Sr2VInAl2S8 (P-42m)

This crystal was built from SrGaAlS4 (P4/nbm; itself a constructed crystal) by replacing Ga by V, then replacing 50% of the V by In in an ordered pattern.

The geometry is from HSE06 (our DFT code, 420 eV cutoff) under symmetry constraints. Values from r2SCAN (our DFT code) and the machine-learned potential PET-OMat-S follow a separate relaxation.

Computing times, on virtual CPUs of a shared AMD EPYC server
Method | k-points | One run
HSE06 (our DFT code) | 4×4×5 | 82 s on 8 CPUs
r2SCAN (our DFT code) | 4×4×5 | 3.2 min on 1 CPU
SCAN (VASP) | 4×4×5 | not given
TASK (VASP) | 4×4×5 | not given
HISS (our DFT code) | 2×2×3 | 1.7 min on 2 CPUs
PET-OMat-S | n/a | under 1 s on 1 CPU
One run is the wall time to compute the 14-atom cell from scratch, at fixed geometry with those k-points, plus any analysis of its bands, orbitals and charges, which differs between methods. Semilocal runs correct the energies, forces and stresses of HISS (our DFT code) for a coarse k-mesh, and a single run's time leaves them out.

The formation energy's elemental references include the S8 molecule. Bulk Sr2VInAl2S8 was computed with parallel spins. At its relaxed geometry under PBEsol, the lower of two antiparallel starts ends within 15 meV per magnetic atom, so the true order is left open.

data_Sr2VInAl2S8
_symmetry_space_group_name_H-M 'P-42m'
_symmetry_Int_Tables_number 111
_cell_length_a 7.509
_cell_length_b 7.509
_cell_length_c 6.189
_cell_angle_alpha 90
_cell_angle_beta 90
_cell_angle_gamma 90
loop_
_atom_site_label
_atom_site_fract_x
_atom_site_fract_y
_atom_site_fract_z
Al1 0 0 0
Al2 0.5 0.5 0
S1 0.3395 0.6605 0.2401
S2 0.1676 0.1676 0.2246
In1 0 0 0.5
V1 0.5 0.5 0.5
Sr1 0 0.5 0

At 0 K, PBEsol in our DFT code finds no imaginary vibration at the zone centre. Its HSE06 energy of mixing from SrVAlS4 and SrInAlS4 in the P4/nbm structure is +3 meV/atom.

Method | Band gap (eV) | Formation energy (eV/atom) | Spin moment per atom (μB) | Volume per atom (Å³)
HSE06 | 2.68 | −1.494 | 0.14 | 24.93
r2SCAN | 1.11 | −1.536 | 0.14 | 24.87
PET-OMat-S | n/a | −1.256 | n/a | 25.36

LDA in the program GPAW disagrees on the band gap, giving 0.08 eV. PBEsol in our DFT code disagrees on the band gap, giving 0.24 eV. PBEsol+DMFT in the program w2dynamics has no result, as its Monte Carlo chains stayed in different states.